Relaxed point defects in YSiTe3 (R-3)

Each is one defect in a periodic cell, named by the atoms that it adds and removes. Nearby atoms may have rearranged, and its site needn't be the most stable one. Unless it was free, the lattice is the bulk crystal's, which may come from another functional.

One Si vacancy (Si9Te30Y10, charge +4), loosely relaxed in r2SCAN+rVV10:
49
Lattice="0 -8.3819 -7.2596 10.8884 -6.2864 0 -3.6295 -10.4774 7.2596" pbc="T T T"
Te 9.695 -16.724 -5.526
Te 6.041 -14.623 -5.335
Te 2.431 -12.594 -5.34
Te 5.88 -10.315 -5.258
Te 9.417 -11.579 -5.07
Te 2.876 -8.333 -5.069
Te 8.529 -18.828 -2.183
Te 8.584 -14.54 -2.179
Te 4.838 -16.827 -2.051
Te 4.895 -12.516 -2.105
Te 1.217 -10.504 -2.119
Te 4.831 -8.275 -2.062
Te 1.241 -6.266 -2.056
Te 1.166 -14.756 -2.042
Te 8.44 -10.434 -1.907
Si 0.052 -12.602 -1.327
Si 7.264 -12.577 -1.251
Si 3.609 -18.864 -1.234
Si 3.621 -6.217 -1.225
Y 7.389 -20.922 -0.352
Y 7.387 -16.621 -0.321
Si 10.4 -7.153 -0.35
Y 3.711 -14.59 -0.198
Y 3.624 -10.481 -0.132
Y 0.083 -8.401 -0.111
Y 3.501 -22.937 -0.003
Y 7.152 -8.36 0.007
Y 0.012 -4.321 -0.012
Y 0.339 -16.717 0.164
Te -2.791 -17.714 0.57
Si 0.032 -12.505 0.976
Si 3.573 -18.834 1.081
Si 7.318 -12.603 1.06
Si 3.638 -6.265 1.087
Te 6.097 -14.715 1.796
Te -1.22 -14.568 1.768
Te 2.412 -12.577 1.803
Te -1.254 -10.497 1.79
Te 2.486 -8.386 1.844
Te 6.005 -19.215 1.946
Te 6.021 -10.566 1.852
Te -1.198 -6.41 1.9
Te 2.759 -16.648 2.002
Te 4.787 -12.577 5.225
Te 1.181 -14.585 5.252
Te 1.179 -10.443 5.296
Te -2.557 -12.527 5.355
Te 4.945 -16.652 5.505
Y -0.089 -12.568 7.194

One interstitial Si atom (Si11Te30Y10, charge +2), relaxed in r2SCAN+rVV10:
51
Lattice="0 -8.3819 -7.2596 10.8884 -6.2864 0 -3.6295 -10.4774 7.2596" pbc="T T T"
Si -0.043 -8.414 -6.112
Te 2.458 -12.564 -5.396
Te 6.032 -10.461 -5.4
Te 2.424 -8.405 -5.405
Te 9.701 -16.78 -5.28
Te 6.062 -14.68 -5.31
Te 9.709 -12.598 -5.312
Si 3.642 -10.478 -3.634
Te 1.246 -14.655 -1.987
Te 8.445 -14.645 -1.96
Te 8.449 -10.465 -1.989
Te 1.2 -6.276 -1.963
Te 8.504 -18.843 -1.948
Te 4.838 -16.781 -1.924
Te 4.841 -12.555 -1.868
Te 1.231 -10.492 -1.87
Te 4.809 -8.393 -1.872
Si 3.615 -18.861 -1.162
Si 0.005 -12.635 -1.157
Si 7.306 -12.544 -1.156
Si 3.574 -6.261 -1.163
Y 0.011 -16.722 -0.053
Y 7.262 -20.95 -0.017
Y 7.261 -16.765 0.01
Y 3.616 -14.707 0.042
Y 7.305 -8.402 0.034
Y -0.033 -8.338 0.014
Y -0.039 -4.173 -0.045
Y 7.295 -4.236 -0.022
Y 3.62 -10.479 0.196
Si 3.628 -18.792 1.149
Si 3.688 -6.315 1.15
Si 0.017 -12.57 1.154
Si 7.257 -12.551 1.157
Te 6.018 -18.874 1.938
Te -1.203 -14.651 1.918
Te 6.066 -14.634 1.936
Te -1.18 -10.488 1.931
Te -1.226 -6.264 1.933
Te 2.381 -16.774 1.975
Te 2.4 -12.621 1.988
Te 6.095 -10.474 2.001
Te 2.388 -8.306 1.979
Te -2.466 -12.574 5.247
Te 4.858 -16.784 5.318
Te 1.247 -14.748 5.27
Te 4.811 -12.562 5.324
Te 1.233 -10.423 5.261
Te -2.438 -8.413 5.314
Si 7.262 -16.783 6.094
Y 0.012 -12.572 7.048

Y in place of one Te atom (Si10Te29Y11, charge -1), relaxed in r2SCAN+rVV10:
50
Lattice="0 -8.3819 -7.2596 10.8884 -6.2864 0 -3.6295 -10.4774 7.2596" pbc="T T T"
Y 3.61 -10.439 -7.04
Si 10.597 -14.268 -5.722
Te 9.586 -16.69 -5.381
Te 6.037 -14.614 -5.412
Te 6.328 -10.598 -5.264
Te 2.352 -8.305 -5.302
Te 2.383 -12.614 -5.239
Y 9.035 -12.502 -3.899
Te 8.509 -18.933 -2.014
Te 4.854 -16.853 -1.975
Te 8.583 -14.934 -2.045
Te 1.179 -14.752 -1.955
Te 4.677 -12.626 -2.017
Te 1.227 -10.549 -2.021
Te 4.8 -8.33 -2.01
Te 1.131 -6.196 -1.959
Te 8.605 -10.211 -1.937
Si 7.208 -12.602 -1.687
Si 0.029 -12.631 -1.216
Si 3.613 -6.251 -1.235
Si 3.689 -18.925 -1.133
Y 7.348 -20.971 -0.126
Y 7.312 -16.798 -0.067
Y 3.641 -14.719 -0.056
Y 3.643 -10.504 -0.091
Y 0.043 -8.412 -0.094
Y 7.275 -8.322 -0.05
Y 0.029 -16.843 0.07
Y -0.011 -4.091 0.062
Si 7.289 -12.599 0.69
Si 0.025 -12.582 1.095
Si 3.576 -6.25 1.102
Si 3.777 -18.912 1.178
Te 6.127 -14.62 1.739
Te 6.096 -10.588 1.712
Te -1.283 -6.343 1.73
Te 6.195 -18.962 1.913
Te -1.181 -14.667 1.926
Te 2.422 -12.597 1.883
Te -1.166 -10.5 1.885
Te 2.448 -8.391 1.857
Te 2.547 -16.846 1.953
Te 4.944 -16.721 5.276
Te 1.115 -14.585 5.329
Te 4.904 -12.58 5.252
Te 1.278 -10.565 5.419
Te -2.37 -8.445 5.369
Te -2.363 -12.393 5.576
Si 7.207 -16.636 6.471
Y 3.62 -14.697 7.057

Te in place of one Si atom (Si9Te31Y10, charge +2), relaxed in r2SCAN+rVV10:
50
Lattice="0 -8.3819 -7.2596 10.8884 -6.2864 0 -3.6295 -10.4774 7.2596" pbc="T T T"
Te 0.027 -8.374 -5.977
Te 6.033 -14.653 -5.364
Te 2.422 -12.583 -5.355
Te 6.075 -10.469 -5.308
Te 9.562 -16.986 -5.2
Te 9.526 -12.346 -5.207
Te 2.724 -8.37 -5.213
Te 1.224 -14.633 -1.979
Te 4.835 -8.379 -1.959
Te 1.215 -6.317 -1.969
Te 8.493 -18.838 -1.942
Te 4.831 -16.775 -1.933
Te 8.468 -14.647 -1.942
Te 4.839 -12.574 -1.948
Te 1.205 -10.482 -1.947
Te 8.44 -10.499 -1.931
Si 3.632 -18.857 -1.165
Si 0.012 -12.568 -1.16
Si 7.234 -12.587 -1.154
Si 3.615 -6.305 -1.178
Y 7.266 -20.881 -0.027
Y 0.073 -16.711 -0.041
Y 7.257 -16.737 -0.001
Y 3.639 -14.651 -0.006
Y 3.614 -10.485 0
Y 0.006 -8.403 0.016
Y 7.198 -8.422 -0.001
Y -0.006 -4.276 -0.029
Si 3.643 -18.854 1.144
Si 0.017 -12.559 1.147
Si 3.625 -6.287 1.127
Si 7.247 -12.571 1.154
Te -1.196 -14.653 1.906
Te 2.414 -12.575 1.942
Te 2.437 -8.359 1.937
Te 6.036 -18.865 1.954
Te 2.432 -16.796 1.979
Te 6.048 -14.651 1.957
Te -1.206 -10.5 1.953
Te 6.054 -10.496 1.973
Te -1.239 -6.288 1.954
Te 4.842 -16.784 5.338
Te 1.18 -14.697 5.267
Te -2.424 -12.581 5.32
Te 4.838 -12.551 5.301
Te 1.231 -10.479 5.314
Te -2.417 -8.389 5.334
Si 7.263 -16.771 5.916
Y 3.575 -14.65 7.199
Y 0.047 -12.61 7.22
